Relaxed structures from a DFT study of Ga on Ge's site at the intrinsic stacking fault on (111) in Ge (Fd-3m)

They can include metastable forms, forms that only their symmetry keeps from distorting, and reference structures, such as a clean host or a free molecule. Many lattices were held, and may come from another functional. Learned potentials proposed many of the starting structures, and made any amorphous part.

A periodic cell with the fault and a point defect at one site (1 Ga and 191 Ge atoms, charge -1), relaxed in r2SCAN:
192
Lattice="12.0491 -6.9566 0 0 13.9131 0 0 0 26.2725" pbc="T T T"
Ge 6.025 -3.478 2.436
Ge 10.049 -3.484 2.43
Ge -0.001 0.001 2.406
Ge 4.006 -0.004 2.43
Ge 8.032 0 2.437
Ge 1.999 3.473 2.43
Ge 6.023 3.478 2.436
Ge 10.042 3.489 2.43
Ge 0 6.958 2.436
Ge 4.016 6.957 2.437
Ge 8.041 6.953 2.43
Ge 2.006 10.446 2.43
Ge 8.037 -4.639 3.249
Ge 4.012 2.317 3.249
Ge 0 9.28 3.249
Ge 6.019 -1.156 3.251
Ge 10.042 -1.164 3.251
Ge 1.99 -1.148 3.263
Ge 0 2.299 3.262
Ge 8.038 2.323 3.251
Ge 2.008 5.792 3.251
Ge 6.03 5.8 3.251
Ge 10.059 5.808 3.262
Ge 4.011 9.28 3.251
Ge 8.034 -4.638 5.711
Ge 2.015 -1.163 5.717
Ge 6.024 -1.161 5.713
Ge 10.042 -1.159 5.713
Ge 0 2.327 5.717
Ge 4.015 2.318 5.711
Ge 8.033 2.32 5.713
Ge 2.007 5.797 5.713
Ge 6.025 5.796 5.713
Ge 10.034 5.793 5.717
Ge 0 9.278 5.711
Ge 4.017 9.277 5.713
Ge 10.043 -5.798 6.532
Ge 4.019 -2.32 6.541
Ge 8.034 -2.319 6.532
Ge 2.007 1.159 6.532
Ge 6.025 1.16 6.532
Ge 10.042 1.16 6.532
Ge 0.001 4.641 6.541
Ge 4.017 4.637 6.532
Ge 8.031 4.637 6.54
Ge 2.009 8.117 6.532
Ge 6.025 8.116 6.532
Ge 0 11.597 6.533
Ge 10.04 -5.797 8.99
Ge 4.019 -2.321 8.996
Ge 8.032 -2.32 8.99
Ge 2.008 1.159 8.99
Ge 6.024 1.159 8.99
Ge 10.041 1.159 8.99
Ge 0 4.641 8.996
Ge 4.016 4.637 8.99
Ge 8.029 4.636 8.996
Ge 2.008 8.116 8.99
Ge 6.024 8.116 8.99
Ge 0 11.593 8.99
Ge 6.027 -3.479 9.819
Ge 10.041 -3.478 9.816
Ge 0 0 9.814
Ge 4.017 0 9.816
Ge 8.033 0 9.815
Ge 2.009 3.479 9.816
Ge 6.023 3.477 9.819
Ge 10.041 3.478 9.816
Ge 0 6.959 9.819
Ge 4.017 6.956 9.815
Ge 8.033 6.957 9.816
Ge 2.008 10.435 9.816
Ge 6.026 -3.478 12.295
Ge 10.041 -3.478 12.292
Ge 0.001 0.001 12.291
Ge 4.018 0.002 12.292
Ge 8.034 0.001 12.292
Ge 2.01 3.479 12.292
Ge 6.024 3.479 12.295
Ge 10.042 3.479 12.292
Ge 0.001 6.959 12.295
Ge 4.017 6.957 12.292
Ge 8.033 6.958 12.292
Ge 2.009 10.435 12.292
Ge 10.041 -5.797 13.121
Ge 4.016 -2.318 13.119
Ge 8.033 -2.318 13.122
Ge 2.008 1.16 13.121
Ge 6.025 1.159 13.122
Ge 10.04 1.16 13.122
Ge 0 4.637 13.119
Ge 4.016 4.638 13.122
Ge 8.033 4.638 13.119
Ge 2.009 8.117 13.122
Ge 6.024 8.116 13.122
Ge 0 11.595 13.121
Ge 10.042 -5.796 15.598
Ge 4.015 -2.317 15.595
Ge 8.034 -2.318 15.599
Ge 2.008 1.16 15.598
Ge 6.025 1.16 15.599
Ge 10.041 1.161 15.599
Ge 0.001 4.637 15.594
Ge 4.017 4.639 15.599
Ge 8.035 4.64 15.594
Ge 2.009 8.117 15.599
Ge 6.025 8.117 15.599
Ge 0.001 11.596 15.598
Ge 6.023 -3.475 16.419
Ge 10.043 -3.477 16.423
Ge 0.001 0.002 16.425
Ge 4.017 0.001 16.423
Ge 8.034 0.002 16.424
Ge 2.009 3.479 16.423
Ge 6.028 3.481 16.419
Ge 10.042 3.481 16.423
Ge 0.001 6.955 16.419
Ge 4.018 6.958 16.424
Ge 8.035 6.958 16.423
Ge 2.009 10.437 16.423
Ge 6.02 -3.475 18.876
Ge 10.041 -3.48 18.88
Ge -0.001 0.001 18.883
Ge 4.014 0.001 18.881
Ge 8.032 0.001 18.882
Ge 2.007 3.477 18.88
Ge 6.028 3.481 18.876
Ge 10.042 3.481 18.88
Ge 0 6.953 18.875
Ge 4.016 6.957 18.882
Ge 8.034 6.957 18.88
Ge 2.006 10.437 18.88
Ge 8.028 -4.634 19.693
Ge 2.007 -1.158 19.708
Ge 6.023 -1.157 19.701
Ge 10.041 -1.161 19.701
Ge 0 2.319 19.708
Ge 4.021 2.323 19.694
Ge 8.035 2.321 19.701
Ge 2.008 5.796 19.701
Ge 6.027 5.799 19.701
Ge 10.042 5.798 19.708
Ge 0 9.27 19.693
Ge 4.015 9.278 19.701
Ge 8.031 -4.636 22.149
Ge 4.016 2.32 22.15
Ge -0.001 9.275 22.15
Ge 12.048 -4.647 22.169
Ge 1.998 -1.153 22.169
Ge 6.021 -1.158 22.162
Ge 10.041 -1.162 22.161
Ge 8.034 2.321 22.162
Ge 2.007 5.795 22.162
Ge 6.026 5.799 22.162
Ge 10.048 5.803 22.169
Ge 4.013 9.278 22.162
Ge 10.027 -5.788 22.992
Ge 4.01 -2.315 22.982
Ge 8.03 -2.319 22.978
Ge 2.021 1.168 22.993
Ge 6.024 1.164 22.978
Ge 10.044 1.159 22.978
Ge 0 4.632 22.982
Ge 4.019 4.637 22.978
Ge 8.038 4.641 22.982
Ge 2.005 8.115 22.978
Ge 6.024 8.12 22.978
Ge -0.001 11.58 22.993
Ge 10.062 -5.809 25.446
Ge 4.005 -2.312 25.444
Ge 8.029 -2.313 25.44
Ge 1.983 1.146 25.445
Ge 6.029 1.16 25.439
Ge 10.038 1.155 25.439
Ge -0.001 4.627 25.444
Ge 4.019 4.643 25.44
Ge 8.042 4.644 25.444
Ge 12.048 4.666 25.445
Ge 2.01 8.112 25.44
Ge 6.018 8.117 25.439
Ge 6.018 -3.474 26.247
Ge 10.027 -3.491 26.239
Ga -0.001 0.001 26.247
Ge 4.011 0.02 26.238
Ge 8.032 0.001 26.249
Ge 2.021 3.466 26.238
Ge 6.03 3.482 26.247
Ge 10.059 3.474 26.238
Ge 0 6.95 26.247
Ge 4.016 6.957 26.249
Ge 8.037 6.976 26.238
Ge 1.989 10.431 26.238
